Relaxed structures: amorphous SiO2/HfO2 with an oxide layer of 75% Ho and 25% Dy

Each slab has the added oxide between SiO2 below and HfO2 above. Learned potentials melted, quenched and relaxed it. DFT then relaxed only its middle, for up to 12 steps.

A slab (Dy2Hf24Ho6O108Si24), relaxed in r2SCAN:
164
Lattice="10.5 0 0 0 10.5 0 0 0 29" pbc="T T F"
O 8.34 2.939 5.034
O 9.342 5.638 5.274
O 2.795 9.296 5.465
O 4.373 0.968 5.622
O 0.444 3.66 5.632
O 0.24 7.899 5.598
Si 9.357 4.074 5.72
O 2.63 5.498 5.739
O 7.881 7.636 5.995
O 5.598 9.187 6.045
Si 9.432 7.019 6.141
O 2.979 3.093 6.239
O 5.832 3.13 6.163
Si 4.148 9.952 6.17
O 5.072 6.774 6.332
Si 1.552 8.604 6.337
Si 7.42 2.819 6.442
Si 1.805 4.212 6.364
Si 4.413 2.364 6.471
Si 6.339 7.835 6.609
Si 3.541 6.37 6.787
O 8.438 3.956 7.118
O 2.469 7.542 7.202
O 0.802 9.751 7.201
O 7.462 1.465 7.376
O 9.897 6.681 7.681
O 1.189 4.68 7.821
O 3.784 10.035 7.762
O 4.423 2.023 8.059
O 3.766 5.393 8.062
O 6.7 7.83 8.186
Si 0.62 0.262 8.44
O 9.77 1.144 8.427
O 1.883 1.278 8.441
Si 3.447 0.871 8.624
Si 0.252 5.694 8.682
Si 8.202 1.289 8.83
O 7.373 5.494 8.978
Si 6.649 6.851 9.428
O 8.02 2.74 9.598
O 9.804 4.746 9.581
Si 4.155 5.236 9.645
O 0.952 6.885 9.565
O 7.706 0.004 9.712
O 0.895 9.741 9.7
Si 8.24 4.373 9.855
O 9.313 8.383 9.9
O 5.161 6.5 10.007
O 5.009 3.918 10.1
O 3.728 0.515 10.159
Si 0.411 8.269 10.269
Si 8.133 9.185 10.627
O 2.929 5.381 10.705
O 7.022 7.906 10.665
O 7.753 4.789 11.318
Si 3.547 0.921 11.704
Si 5.034 3.408 11.686
O 3.689 2.521 11.838
O 0.632 8.169 11.838
O 8.312 9.573 12.168
O 6.256 2.611 12.331
Si 3.171 5.604 12.322
O 2.089 0.617 12.361
O 4.66 4.811 12.528
Ho 5.924 6.907 12.452
O 4.574 0.056 12.573
O 3.669 7.099 12.679
Ho 7.983 3.834 13.219
O 2.017 5.079 13.265
Dy 6.611 0.098 13.443
O 10.036 4.163 13.389
Ho 10.124 8.491 13.661
O 5.774 8.576 13.684
O 7.18 5.884 13.78
Si 1.718 1.124 13.874
Ho 3.617 8.935 13.937
O 0.228 0.392 13.962
O 8.252 1.68 14.094
O 1.578 2.681 14.148
Si 0.929 4.2 14.153
Si 9.377 0.732 14.792
O 1.475 8.459 14.774
O 2.818 0.5 14.881
O 8.675 9.777 14.957
O 9.25 7.199 15.243
O 6.036 0.796 15.456
O 7.634 4.023 15.529
Hf 7.712 6.07 15.646
O 0.826 4.742 15.657
O 3.862 8.646 16.142
O 9.625 1.451 16.181
Hf 7.381 2.205 16.245
O 6.631 7.57 16.426
Ho 4.18 1.051 16.623
Hf 1.783 8.688 16.702
Ho 8.698 8.651 16.955
O 5.695 2.65 17.241
O 0.085 9.648 17.349
Dy 0.175 5.097 17.638
Hf 5.163 8.15 17.637
O 2.619 10.27 17.643
O 8.709 6.343 17.683
O 8.032 0.009 17.932
O 8.459 2.679 17.852
O 1.591 7.072 17.872
O 3.275 2.764 18.012
O 4.347 6.48 18.134
Hf 10.058 1.078 18.236
O 0.409 2.919 18.264
O 5.097 10.185 18.482
Hf 5.038 3.171 19.087
O 6.673 8.231 19.114
O 6.56 4.536 19.293
O 1.453 4.925 19.393
Hf 2.852 6.386 19.422
O 1.258 0.933 19.544
Hf 1.995 2.941 19.523
Hf 8.03 3.217 19.648
Hf 7.946 6.64 19.573
Hf 3.006 10.301 19.554
Hf 6.996 10.355 19.571
O 6.409 1.785 19.744
O 8.983 1.275 20.029
O 9.106 4.895 20.037
O 9.101 8.115 20.019
O 3.499 8.341 19.968
O 3.813 1.548 20.116
O 3.852 4.607 20.057
O 2.554 3.07 21.695
O 7.805 3.07 21.685
O 2.555 6.569 21.697
O 7.806 6.569 21.685
O 2.554 10.071 21.696
O 7.805 10.071 21.686
O 5.08 3.065 21.891
O 10.332 3.067 21.886
O 5.08 6.564 21.889
O 10.333 6.567 21.884
O 5.08 10.065 21.891
O 10.331 10.065 21.887
Hf 3.966 1.316 22.183
Hf 9.219 1.316 22.171
Hf 3.966 4.815 22.182
Hf 9.219 4.816 22.17
Hf 3.968 8.315 22.181
Hf 9.219 8.315 22.17
Hf 1.302 3.065 23.278
Hf 6.556 3.064 23.272
Hf 1.301 6.565 23.278
Hf 6.555 6.564 23.271
Hf 1.302 10.064 23.278
Hf 6.556 10.064 23.273
O 7.849 1.318 23.643
O 7.848 4.817 23.641
O 7.848 8.317 23.64
O 0.155 1.315 23.698
O 2.596 1.319 23.655
O 5.409 1.315 23.704
O 0.154 4.817 23.7
O 2.596 4.816 23.654
O 5.408 4.815 23.703
O 0.154 8.314 23.7
O 2.596 8.318 23.652
O 5.408 8.314 23.703

A slab (Dy2Hf24Ho6O108Si24), relaxed in r2SCAN:
164
Lattice="10.5 0 0 0 10.5 0 0 0 29" pbc="T T F"
O 9.453 3.037 5.249
O 6.88 1.986 5.259
O 0.9 5.006 5.353
O 8.8 5.603 5.473
O 7.811 8.13 5.494
O 8.746 0.333 5.632
O 3.539 5.602 5.65
Si 8.409 1.913 5.835
O 6.226 5.941 5.753
O 4.389 0.881 5.912
Si 9.922 4.499 5.869
O 1.839 7.519 5.863
O 4.967 3.49 5.958
Si 2.026 5.938 6.116
Si 7.684 6.596 6.096
Si 5.539 1.998 6.182
O 10.185 8.838 6.182
Si 8.664 9.329 6.243
O 2.057 10.131 6.164
Si 4.941 5.082 6.269
Si 1.22 8.806 6.606
Si 3.386 0.126 6.953
O 8.416 2.32 7.406
O 10.035 4.465 7.498
O 3.985 9.291 7.639
O 5.978 1.661 7.728
O 1.813 5.718 7.717
O 7.998 6.759 7.71
O 8.048 9.364 7.763
O 4.933 5.23 7.872
O 3.024 1.074 8.197
O 1.264 8.725 8.227
O 1.68 3.224 8.295
Si 0.859 4.606 8.412
O 5.887 7.891 8.421
Si 7.259 2.281 8.522
Si 7.469 8.053 8.562
Si 4.512 8.521 8.94
Si 2.706 2.329 9.12
O 6.753 3.756 9.074
Si 5.186 4.299 9.127
O 4.105 3.129 9.345
Si 0.877 9.12 9.746
O 0.092 0.11 9.866
O 7.641 1.602 9.924
O 0.713 4.984 9.931
O 3.691 7.538 9.939
O 5.013 9.783 9.921
O 7.831 8.137 10.112
O 10.38 7.939 10.188
O 5.215 5.185 10.447
O 2.003 1.853 10.524
O 2.076 9.151 10.814
Si 0.527 1.325 10.954
O 9.952 2.564 11.045
Si 9.064 7.575 11.039
O 8.975 6.023 11.342
Dy 7.748 3.504 11.416
Ho 8.412 0.333 11.527
Si 3.175 7.928 11.517
Si 5.1 10.121 11.496
O 4.743 1.237 11.653
Dy 0.244 4.667 11.928
Si 4.486 4.939 11.876
O 3.475 3.627 12.083
O 6.565 9.833 12.14
O 0.211 0.548 12.349
O 4 6.399 12.256
O 9.009 8.661 12.285
O 4.138 9.05 12.26
O 5.727 3.877 12.498
Si 4.607 2.534 12.624
O 1.935 7.557 12.607
O 7.522 1.853 12.817
O 8.88 4.273 13.114
O 1.66 5.035 13.476
Ho 0.652 9.247 13.565
Ho 7.381 8.637 13.898
Si 1.85 6.525 13.972
O 4.71 2.007 14.133
O 7.782 6.558 14.308
Si 8.255 5.027 14.38
O 0.391 7.13 14.425
Hf 6.767 1.939 14.829
O 9.34 9.037 14.898
O 2.121 9.838 15.019
O 7.26 3.973 15.114
O 2.887 6.971 15.114
O 7.02 10.444 15.059
O 9.459 5.128 15.54
O 8.705 1.875 15.866
Hf 9.577 7.187 16.074
Ho 3.653 0.968 16.324
Hf 2.622 8.479 16.45
Ho 8.621 10.294 16.488
O 5.684 2.001 16.556
O 4.525 9.317 16.639
Hf 8.884 3.61 16.769
O 7.946 8.06 16.942
O 0.606 8.052 17.038
O 3.272 2.706 17.573
O 2.242 10.271 17.632
O 7.335 3.611 17.95
O 9.498 6.257 18.012
O 2.681 7.099 18.16
O 7.419 10.493 18.227
O 10.116 3.523 18.269
Hf 5.277 2.817 18.393
O 5.79 7.187 18.381
Hf 5.605 9.443 18.353
O 4.582 0.75 18.662
Hf 7.826 7.101 18.93
Ho 1.823 3.539 18.959
Hf 0.681 7.248 19.003
O 4.373 4.651 19.061
O 9.411 8.489 19.335
Hf 4.193 6.642 19.39
Hf 2.768 10.431 19.503
O 4.138 8.833 19.582
O 9.18 1.548 19.679
Hf 8.343 3.352 19.739
O 6.587 2.217 19.917
O 7.539 5.346 19.936
O 1.336 5.496 19.868
Hf 8.574 10.227 19.887
O 1.771 1.666 19.95
O 6.936 8.807 19.975
O 1.443 8.873 19.951
O 5.09 0.032 21.559
O 10.339 0.03 21.555
O 5.089 3.53 21.56
O 10.338 3.525 21.551
O 5.089 7.03 21.558
O 10.337 7.029 21.552
O 2.369 3.531 21.747
O 2.369 0.029 21.75
O 7.619 0.034 21.754
O 7.618 3.532 21.753
O 2.368 7.029 21.751
O 7.618 7.033 21.759
Hf 1.254 1.779 22.032
Hf 6.503 1.783 22.043
Hf 1.256 5.278 22.033
Hf 6.506 5.282 22.044
Hf 1.256 8.78 22.035
Hf 6.507 8.784 22.041
Hf 3.842 0.029 23.142
Hf 9.093 0.032 23.142
Hf 3.84 3.53 23.142
Hf 9.094 3.53 23.14
Hf 3.842 7.029 23.143
Hf 9.096 7.03 23.143
O 5.139 1.78 23.519
O 10.391 1.78 23.512
O 5.14 5.281 23.518
O 10.392 5.278 23.508
O 5.14 8.779 23.515
O 10.392 8.775 23.511
O 2.697 1.782 23.558
O 7.948 1.783 23.567
O 2.697 5.279 23.564
O 7.95 5.281 23.569
O 2.697 8.78 23.565
O 7.95 8.786 23.569

A slab (Dy2Hf24Ho6O108Si24), relaxed in r2SCAN:
164
Lattice="10.5 0 0 0 10.5 0 0 0 30" pbc="T T F"
O 8.882 0.385 5.337
O 0.942 1.291 5.43
O 6.196 0.616 5.649
O 3.593 0.827 5.564
O 0.524 9.231 5.559
O 0.556 6.672 5.791
Si 10.387 0.167 5.916
O 7.774 2.646 6.129
O 2.601 3.229 6.072
Si 7.65 1.052 6.182
Si 2.325 1.642 6.173
O 9.667 4.363 6.288
O 2.803 8.039 6.295
Si 1.197 8.036 6.412
Si 4.857 0.524 6.547
O 5.389 7.23 6.479
O 7.023 5.058 6.552
Si 8.195 3.984 6.909
O 4.294 5.002 6.883
Si 0.125 5.529 6.857
Si 5.708 5.776 7.14
Si 4.173 8.086 7.156
O 4.696 9.592 7.248
Si 2.924 4.26 7.287
O 10.269 0.291 7.527
O 1.544 5.079 7.517
O 7.701 0.554 7.734
O 2.305 1.253 7.776
O 4.858 1.587 7.805
O 9.619 6.216 7.951
O 0.794 8.129 8.009
O 8.791 8.791 8.431
Si 8.999 10.402 8.437
O 8.339 3.732 8.505
O 3.883 7.493 8.65
Si 3.509 1.893 8.682
O 3.242 3.494 8.692
O 5.988 5.991 8.728
Si 9.894 7.629 8.687
O 9.332 0.455 9.899
Si 7.986 3.6 10.084
O 3.583 1.322 10.171
Si 6.005 6.037 10.31
Dy 2.817 6.82 10.323
O 10.195 7.473 10.252
O 7.466 2.126 10.539
O 6.817 4.617 10.654
O 6.775 7.428 10.681
O 9.278 3.986 10.988
O 4.58 5.819 11.028
Si 8.297 0.816 11.097
O 7.333 10.007 11.206
O 2.129 3.059 11.457
Si 3.216 1.851 11.673
O 2.213 8.413 11.673
O 1.352 5.667 11.769
Si 6.948 8.573 11.81
Ho 0.094 7.508 12.264
O 2.37 0.633 12.406
O 9.103 1.102 12.424
O 4.494 2.297 12.502
Si 1.612 4.223 12.466
Si 9.211 4.14 12.62
O 5.575 8.749 12.63
Ho 5.772 4.04 12.826
O 8.177 8.054 12.842
Si 2.235 9.559 12.825
O 9.216 5.792 12.963
O 0.19 3.622 13.13
O 6.465 6.048 13.064
O 7.889 3.583 13.302
O 0.728 9.44 13.435
O 2.75 4.375 13.582
Si 7.85 6.561 13.586
O 3.384 9.243 13.932
Ho 10.345 0.944 14.052
Si 5.011 9.244 14.059
O 5.593 0.14 14.522
O 5.205 4.044 14.984
O 7.968 6.63 15.172
O 5.454 8.142 15.207
O 8.916 0.077 15.341
Hf 3.251 4.504 15.49
Ho 5.126 1.784 15.674
O 3.316 6.583 15.673
O 10.221 2.341 15.9
O 1.268 4.984 15.975
O 3.091 2.521 16.15
O 10.46 8.002 16.218
Si 4.494 7.484 16.332
O 6.959 2.572 16.367
Ho 8.494 8.535 16.366
Dy 6.967 5.064 16.641
Hf 8.509 1.476 16.728
Hf 0.227 3.859 17.145
Ho 1.53 7.12 17.082
O 3.692 8.635 17.132
O 5.277 6.537 17.373
O 3.9 4.406 17.52
O 8.824 4.206 17.568
O 7.755 7.017 17.747
O 7.641 10.436 17.699
O 4.243 0.791 18.042
Hf 3.313 2.569 18.212
O 1.319 2.543 18.326
O 0.838 5.509 18.512
O 1.609 8.884 18.636
O 9.162 1.879 18.726
O 6.34 4.313 18.72
Hf 3.514 9.481 18.927
Hf 4.607 5.534 19.14
O 9.202 8.965 19.221
Hf 8.067 3.656 19.529
O 3.491 7.287 19.642
Hf 7.888 7.385 19.632
Hf 8.056 0.213 19.678
O 3.305 3.905 19.831
O 8.781 5.584 19.935
O 2.355 0.477 19.984
Hf 0.626 1.912 20.128
O 6.708 9.165 20.113
O 6.96 1.984 20.186
O 6.195 6.336 20.196
Hf 0.469 9.129 20.221
Hf 0.253 5.517 20.372
O 10.174 3.569 20.498
O 10.036 0.384 20.628
O 0.032 7.383 20.855
O 4.267 9.249 21.084
O 4.335 2.086 21.344
O 4.278 5.592 21.419
O 7.672 3.944 21.711
O 7.718 0.272 21.826
O 1.826 2.184 21.827
O 1.835 5.547 21.806
Hf 3.419 7.395 21.803
O 7.758 7.425 21.821
Hf 3.361 0.424 21.901
Hf 3.417 3.83 21.898
O 1.892 9.106 21.851
Hf 6.256 2.132 22.133
Hf 6.255 5.636 22.133
Hf 6.256 9.133 22.136
O 5.365 0.383 22.758
O 9.841 2.123 22.789
O 5.367 3.884 22.751
O 9.84 5.629 22.792
O 5.365 7.383 22.76
O 9.839 9.127 22.801
Hf 8.777 0.381 23.506
Hf 8.779 3.882 23.493
Hf 8.778 7.382 23.501
O 2.418 0.379 23.679
Hf 1.091 2.128 23.726
O 2.42 3.883 23.677
Hf 1.092 5.63 23.728
O 2.422 7.382 23.689
Hf 1.093 9.127 23.731
O 7.561 5.626 23.848
O 7.563 2.131 23.852
O 7.561 9.127 23.859
O 0.052 0.382 24.575
O 0.052 3.877 24.566
O 0.051 7.376 24.573

A slab (Dy2Hf24Ho6O108Si24), relaxed in r2SCAN:
164
Lattice="10.5 0 0 0 10.5 0 0 0 29" pbc="T T F"
O 8.595 2.858 5.253
O 0.786 3.398 5.43
O 10.207 0.818 5.518
O 5.875 2.416 5.575
O 2.65 5.409 5.592
O 3.262 2.797 5.728
O 3.583 8.041 5.802
O 1.741 9.798 5.794
Si 10.053 2.413 5.856
O 4.184 0.282 6.014
Si 2.167 3.931 6.133
Si 7.246 3.088 6.155
O 9.866 8.601 6.212
Si 4.482 1.883 6.259
Si 0.245 10.005 6.328
O 7.181 4.684 6.437
O 5.073 6.066 6.366
Si 3.532 6.531 6.406
O 7.477 7.368 6.403
Si 3.209 9.513 6.389
Si 6.567 6.095 6.94
Si 8.673 8.107 7.236
O 10.048 2.59 7.466
O 7.49 2.323 7.564
O 4.572 2.184 7.848
O 2.063 4.099 7.767
O 2.935 6.519 7.926
O 0.291 10.341 7.918
O 3.147 9.309 7.992
O 8.343 9.506 8.031
Si 8.811 2.454 8.486
O 8.938 7.068 8.505
O 6.499 6.269 8.561
Si 2.335 5.307 8.838
Si 9.527 10.202 8.928
O 5.042 0.265 9.398
O 8.998 1.146 9.417
Si 5.046 1.889 9.368
O 8.786 3.717 9.429
O 1.062 6.045 9.515
Si 3.879 9.603 9.533
Si 7.683 6.588 9.592
O 6.328 2.81 9.875
O 3.397 4.729 9.874
O 4.796 8.372 10.082
O 9.891 9.364 10.205
O 3.971 2.247 10.495
Si 7.54 3.72 10.473
O 7.442 5.316 10.639
O 7.238 7.759 10.62
O 2.892 9.867 10.829
Si 3.194 3.543 10.997
Si 0.715 6.247 11.071
O 1.688 3.142 11.22
Si 5.775 8.011 11.328
O 10.091 5.222 11.471
O 8.15 2.896 11.751
O 2.187 6.28 11.82
O 0.151 7.647 11.813
Si 10.145 9.207 11.764
O 4.968 6.769 12.047
O 3.894 4.299 12.27
O 0.796 10.175 12.319
Dy 10.475 3.375 12.357
Si 3.66 5.901 12.464
O 6.175 9.078 12.523
Si 2.458 9.954 12.477
O 8.816 9.398 12.65
O 3.066 0.675 13.32
O 7.195 0.912 13.304
Si 7.638 2.482 13.291
O 2.627 8.575 13.349
Si 7.398 9.79 13.361
O 6.511 3.581 13.577
O 0.823 4.765 13.806
Ho 1.046 7.099 13.925
O 3.319 6.043 14.044
O 9.002 2.812 14.095
O 9.396 6.551 14.729
O 7.576 9.274 14.921
O 4.003 3.279 15.153
Hf 2.33 4.376 15.191
Dy 3.833 1.007 15.328
Hf 5.869 4.054 15.383
Ho 9.607 4.444 15.446
O 0.318 8.878 15.352
O 4.728 9.54 15.45
O 1.006 3.006 15.596
Ho 3.899 7.603 15.581
O 5.446 6.036 15.764
O 1.544 6.163 15.845
Hf 9.103 8.104 15.77
O 6.404 2.205 15.965
O 7.627 4.781 16.477
Ho 6.226 9.565 17.003
O 2.463 0.741 17.125
O 2.6 4.431 17.38
O 2.558 7.796 17.442
O 10.264 0.838 17.543
O 10.298 7.573 17.528
O 7.775 7.929 17.477
Ho 1.098 9.571 17.5
O 4.932 0.807 17.559
O 10.369 4.508 17.563
O 5.118 7.754 17.561
Ho 1.202 2.5 17.679
O 5.392 4.155 17.674
Hf 6.359 6.07 17.688
Hf 6.355 2.214 17.944
Hf 1.361 6.095 17.873
O 7.476 0.427 18.191
O 8.007 2.784 18.934
Hf 3.68 0.704 19.122
Hf 9.14 0.926 19.113
Hf 3.86 4.258 19.098
O 7.914 5.909 19.094
Hf 9.088 7.628 19.12
Hf 3.812 7.899 19.145
O 2.739 2.533 19.24
Hf 9.187 4.333 19.174
O 2.507 9.565 19.285
O 2.704 6.042 19.372
O 5.224 6.034 19.509
O 9.986 9.494 19.471
O 5.201 2.497 19.633
O 10.419 2.602 19.612
O 10.456 6.116 19.609
O 5.099 9.528 19.586
O 9.242 0.801 21.244
O 3.988 4.298 21.248
O 9.237 4.3 21.246
O 9.24 7.792 21.248
O 3.992 0.795 21.25
O 3.991 7.798 21.251
O 1.268 0.793 21.447
O 6.519 0.795 21.437
O 6.515 4.295 21.438
O 1.268 7.789 21.449
O 6.517 7.795 21.439
O 1.266 4.295 21.451
Hf 0.153 2.544 21.732
Hf 5.402 2.544 21.729
Hf 0.151 6.042 21.738
Hf 5.401 6.045 21.728
Hf 0.155 9.542 21.731
Hf 5.401 9.545 21.732
Hf 2.739 0.792 22.836
Hf 7.989 0.795 22.828
Hf 2.74 4.292 22.837
Hf 7.986 4.294 22.829
Hf 2.739 7.791 22.838
Hf 7.986 7.793 22.83
O 4.032 2.544 23.202
O 9.28 2.547 23.201
O 4.035 6.045 23.205
O 9.28 6.044 23.209
O 4.032 9.547 23.208
O 9.28 9.547 23.198
O 1.59 2.543 23.262
O 6.838 2.545 23.255
O 1.592 6.042 23.269
O 6.839 6.045 23.254
O 1.59 9.541 23.261
O 6.84 9.545 23.256

A slab (Dy2Hf24Ho6O108Si24), relaxed in r2SCAN:
164
Lattice="10.5 0 0 0 10.5 0 0 0 29" pbc="T T F"
O 2.804 2.815 5.27
O 8.186 3.61 5.251
O 5.684 2.677 5.417
O 4.209 0.537 5.481
O 9.304 6.249 5.508
O 7.726 0.898 5.635
O 0.268 4.088 5.591
O 0.856 7.983 5.692
Si 4.201 2.12 5.843
Si 7.235 2.443 5.926
Si 9.264 4.665 5.924
O 8.827 8.846 5.934
O 6.186 9.282 5.913
O 3.549 8.567 6.001
Si 1.425 3.113 6.162
Si 9.853 7.605 6.244
Si 4.667 9.713 6.301
Si 7.643 9.903 6.327
O 0.707 1.694 6.555
Si 2.077 8.446 6.676
O 1.689 9.894 7.281
O 4.124 2.274 7.449
O 7.365 2.613 7.548
O 1.978 3.761 7.547
O 8.797 4.752 7.479
Si 0.971 0.713 7.838
O 2.145 7.383 7.909
O 10.065 7.369 7.87
O 4.688 10.034 7.89
O 7.71 10.076 7.937
Si 2.926 2.761 8.416
Si 7.881 3.848 8.466
O 10.11 0.345 8.601
O 1.993 1.491 8.845
O 6.494 4.606 8.879
Si 0.854 7.152 8.873
Si 8.697 10.396 9.232
O 0.931 5.65 9.46
Si 4.635 9.685 9.487
O 6.856 7.027 9.567
O 3.535 3.433 9.75
O 8.597 3.506 9.818
O 8.702 8.858 9.823
O 3.803 8.406 9.941
Si 6.297 5.617 10.101
O 0.88 8.056 10.243
O 6.127 9.508 10.165
O 4.016 0.445 10.328
Si 7.272 8.371 10.335
O 0.5 3.095 10.404
O 8.57 0.847 10.496
Si 0.725 4.617 10.699
O 4.908 5.738 10.85
Si 8.538 4.088 11.308
Ho 3.244 6.977 11.327
Si 3.258 3.469 11.361
O 7.235 5.087 11.397
O 2.194 4.796 11.501
O 9.831 5.185 11.468
O 1.597 10.228 11.452
Si 3.044 0.52 11.618
Si 0.833 8.784 11.732
Dy 10.261 1.58 11.767
O 2.546 2.053 11.758
O 7.385 8.073 11.94
O 9.881 9.344 12.255
O 8.595 2.989 12.428
O 4.46 3.652 12.372
O 1.627 7.761 12.704
O 3.801 10.487 12.939
Si 8.571 8.655 13.05
O 0.53 3.637 13.132
O 4.555 7.251 13.085
Dy 5.588 5.238 13.163
Ho 5.557 9.196 13.355
Ho 9.675 5.33 13.815
O 9.172 7.369 13.775
O 1.059 1.16 13.911
O 7.642 9.67 13.865
Si 0.801 2.674 14.384
O 7.521 4.725 14.378
O 4.124 5.105 14.887
Ho 2.862 0.392 15.092
Ho 2.373 7.147 15.06
O 2.138 3.21 15.171
O 0.599 5.763 15.343
O 1.705 9.113 15.324
O 4.691 9.28 15.284
O 9.978 2.715 15.386
O 4.442 2.36 15.593
Si 3.605 3.739 15.602
Hf 7.916 3.281 15.654
O 6.973 1.662 15.992
Ho 0.249 9.233 16.946
O 1.457 0.807 16.968
O 6.385 4.005 17.091
O 3.91 7.235 17.096
O 1.42 7.302 17.133
O 3.97 0.347 17.197
O 8.997 4.003 17.23
O 3.695 4.24 17.188
O 9.315 7.339 17.211
Hf 5.063 9.024 17.228
O 9.36 0.507 17.291
Hf 5.488 1.811 17.351
O 1.075 3.917 17.442
Hf 0.153 5.743 17.413
O 6.44 7.513 17.5
Hf 0.068 2.184 17.561
Hf 5.283 5.712 17.673
O 6.42 10.375 17.871
Hf 8.083 7.3 18.742
Hf 2.634 0.496 18.751
Hf 8.084 0.491 18.792
Hf 2.612 7.468 18.78
O 1.52 9.26 18.78
O 6.801 2.182 18.908
Hf 2.528 3.912 18.86
Hf 7.802 3.939 18.862
O 1.457 2.125 19.14
O 4.036 2.205 19.109
O 6.729 5.633 19.086
O 1.515 5.737 19.063
O 9.301 2.247 19.245
O 9.29 5.647 19.219
O 4.09 9.059 19.151
O 8.889 9.137 19.241
O 4.068 5.676 19.26
O 2.88 0.426 20.911
O 8.131 0.419 20.912
O 2.876 3.915 20.908
O 8.127 3.923 20.911
O 2.882 7.42 20.907
O 8.13 7.419 20.912
O 0.157 0.419 21.109
O 5.409 0.42 21.102
O 0.155 3.92 21.107
O 5.405 3.918 21.105
O 0.158 7.418 21.101
O 5.408 7.421 21.108
Hf 4.29 2.168 21.395
Hf 9.543 2.169 21.395
Hf 4.294 5.669 21.391
Hf 9.541 5.669 21.395
Hf 4.295 9.171 21.393
Hf 9.543 9.168 21.396
Hf 1.629 0.419 22.497
Hf 6.878 0.419 22.495
Hf 1.628 3.918 22.494
Hf 6.876 3.918 22.495
Hf 1.629 7.417 22.49
Hf 6.88 7.418 22.498
O 0.48 2.17 22.923
O 2.922 2.171 22.871
O 5.729 2.168 22.921
O 8.17 2.171 22.866
O 0.482 5.672 22.92
O 2.923 5.668 22.861
O 5.731 5.669 22.92
O 8.173 5.671 22.87
O 0.482 9.166 22.921
O 2.923 9.171 22.863
O 5.732 9.173 22.923
O 8.173 9.169 22.868

A slab (Dy2Hf24Ho6O108Si24), relaxed in r2SCAN:
164
Lattice="10.5 0 0 0 10.5 0 0 0 29" pbc="T T F"
O 7.322 1.73 5.18
O 6.641 9.567 5.26
O 9.236 10.458 5.289
O 7.495 7.1 5.446
O 0.609 8.67 5.405
O 7.77 4.581 5.498
O 1.306 0.767 5.649
Si 7.697 0.242 5.733
O 10.034 6.24 5.712
O 4.83 7.526 5.848
O 2.22 6.694 5.906
Si 0.179 10.134 5.944
Si 6.352 8.117 5.992
O 3.028 2.708 6.119
Si 7.357 3.101 6.087
Si 8.454 5.959 6.088
O 4.219 4.967 6.208
Si 0.727 7.261 6.206
Si 3.73 6.478 6.472
O 5.844 3.1 6.704
Si 1.938 1.7 6.821
Si 4.263 3.494 6.875
O 8.655 2.882 7.015
O 7.672 0.173 7.367
O 0.671 2.4 7.622
O 6.643 8.289 7.575
O 0.143 10.117 7.574
O 8.443 6.073 7.722
O 0.541 7.594 7.806
O 2.887 0.908 7.907
O 3.634 6.554 8.07
Si 9.725 2.888 8.203
Si 7.491 9.409 8.376
O 3.903 3.24 8.467
Si 0.024 8.908 8.654
O 10.012 4.357 8.838
O 8.897 8.778 8.844
Si 9.09 5.636 9.14
Si 3.271 1.888 9.201
O 9.108 2.051 9.505
Si 3.704 7.186 9.545
O 4.061 8.767 9.619
O 6.71 9.811 9.693
O 0.718 9.312 9.995
O 7.818 5.179 10.053
O 10.046 6.588 10.057
O 2.25 6.857 10.115
O 4.132 0.893 10.15
O 2.104 2.504 10.207
O 4.815 6.426 10.473
Si 4.06 9.894 10.807
Si 0.931 6.473 10.936
Si 8.774 1.893 11.081
O 3.746 4.135 11.299
O 1.118 4.87 11.265
Si 6.915 9.945 11.277
Si 2.205 3.643 11.38
O 7.495 0.965 11.451
Si 7.692 4.873 11.63
Si 4.652 5.411 11.727
O 2.832 9.584 11.79
O 5.389 9.8 11.81
O 10.008 1.236 11.918
O 8.513 3.392 11.875
O 7.929 8.835 11.928
Ho 0.591 9.654 12.027
O 6.134 4.786 12.068
O 0.905 7.454 12.217
O 8.41 6.074 12.45
O 1.892 3.165 12.903
O 3.829 6.124 12.94
Si 8.008 7.593 13.065
Dy 10.302 2.69 13.588
Dy 2.927 8.091 13.591
O 6.585 7.443 13.751
O 9.237 7.967 14.035
O 1.645 9.989 13.997
Ho 2.467 4.913 14.445
O 0.196 4.448 14.857
O 1.71 6.82 14.89
O 4.467 8.456 15.147
Si 2.189 0.356 15.248
O 3.75 0.913 15.239
O 1.361 1.764 15.254
O 4.563 4.85 15.288
Ho 10.035 6.523 15.355
O 9.363 2.192 15.51
Ho 5.85 6.635 15.551
O 6.286 1.403 15.701
Hf 5.321 10.109 15.836
O 7.915 5.677 15.886
Ho 4.806 2.945 16.117
Hf 0.458 3.036 16.505
O 7.054 9.367 16.504
O 2.044 9.879 16.536
O 2.062 4.314 16.619
Ho 7.915 1.675 17.024
O 6.654 3.577 17.424
O 9.415 3.794 17.712
O 9.421 7.01 17.7
O 4.534 10.107 17.669
Hf 7.858 5.201 17.821
O 4.148 6.945 17.758
O 6.75 6.98 17.783
O 9.117 10.417 17.873
O 4.102 3.616 18.048
Hf 2.842 8.807 18.019
Hf 8.052 8.643 18.055
Hf 2.887 5.332 18.194
O 1.648 7.132 18.182
O 0.762 2.041 18.338
O 6.57 1.522 18.966
O 1.579 9.661 19.223
Hf 10.426 0.167 19.343
Hf 5.523 3.315 19.369
O 1.261 4.978 19.373
Hf 0.078 6.874 19.396
Hf 5.424 6.983 19.396
Hf 5.329 0.052 19.496
Hf 10.385 3.499 19.502
O 6.515 5.152 19.482
O 6.652 8.895 19.466
O 9.249 5.306 19.836
O 4.064 8.704 19.85
O 9.493 8.683 19.811
O 3.997 5.428 19.926
O 4.211 1.712 19.977
O 9.328 1.811 20.003
O 0.003 0.01 21.568
O 5.252 0.011 21.558
O 0.001 3.508 21.565
O 5.249 3.513 21.558
O 0.003 7.014 21.564
O 5.251 7.01 21.556
O 2.72 3.511 21.75
O 2.724 0.014 21.751
O 7.977 0.011 21.758
O 7.975 3.512 21.758
O 2.725 7.012 21.758
O 7.973 7.014 21.752
Hf 3.84 1.763 22.037
Hf 9.092 1.762 22.05
Hf 3.838 5.261 22.039
Hf 9.088 5.264 22.043
Hf 3.84 8.763 22.037
Hf 9.092 8.762 22.049
Hf 1.259 0.011 23.149
Hf 6.504 0.01 23.144
Hf 1.254 3.51 23.148
Hf 6.501 3.511 23.144
Hf 1.254 7.011 23.148
Hf 6.501 7.011 23.143
O 5.208 1.764 23.511
O 10.46 1.763 23.525
O 5.204 5.262 23.515
O 10.456 5.266 23.516
O 5.208 8.762 23.512
O 10.462 8.761 23.523
O 2.404 1.762 23.567
O 7.649 1.761 23.57
O 2.398 5.257 23.568
O 7.646 5.264 23.567
O 2.404 8.765 23.567
O 7.65 8.759 23.571
